Relaxed structures: Fm-3m ZrN(100) on P63/mmc Ru(0001)

3 cells of ZrN(100) on 5 of Ru(0001), with [001] along [1-100]; the film is strained by +2.1% and −1.8% in the plane and +0.2% along its normal. The learned potential PET-MAD placed the film on the substrate, for up to three pairs of terminations. DFT then relaxed up to 6 Å on each side of the interface, with the rest of the substrate held and the rest of the film rigid, and the same atoms of each slab alone.

The strained slab of Fm-3m ZrN(100) alone (18 N and 18 Zr atoms), relaxed in r2SCAN+rVV10:
36
Lattice="0 4.6751 0 -6.7479 -2.3375 0 0 0 25.6" pbc="T T F"
N -6.744 -1.429 7.038
N -4.494 0.909 7.038
N -2.245 3.246 7.038
Zr -4.494 -1.429 7.205
Zr -6.744 0.909 7.205
Zr -2.245 0.909 7.205
N -4.494 -1.429 9.346
N -6.744 0.909 9.346
N -2.245 0.909 9.346
Zr -6.744 -1.429 9.406
Zr -4.494 0.909 9.406
Zr -2.245 3.246 9.406
N -6.744 -1.429 11.653
Zr -4.494 -1.429 11.653
Zr -6.744 0.909 11.653
N -4.494 0.909 11.653
Zr -2.245 0.909 11.653
N -2.245 3.246 11.653
Zr -6.744 -1.429 13.948
N -4.494 -1.429 13.948
N -6.744 0.909 13.948
Zr -4.494 0.909 13.948
N -2.245 0.909 13.948
Zr -2.245 3.246 13.948
Zr -4.496 -1.43 16.224
Zr -6.745 0.908 16.224
Zr -2.246 0.908 16.224
N -6.744 -1.431 16.256
N -4.494 0.907 16.256
N -2.245 3.245 16.256
Zr -6.744 -1.43 18.408
Zr -4.495 0.908 18.408
Zr -2.245 3.245 18.408
N -4.494 -1.43 18.61
N -6.743 0.908 18.61
N -2.244 0.908 18.61
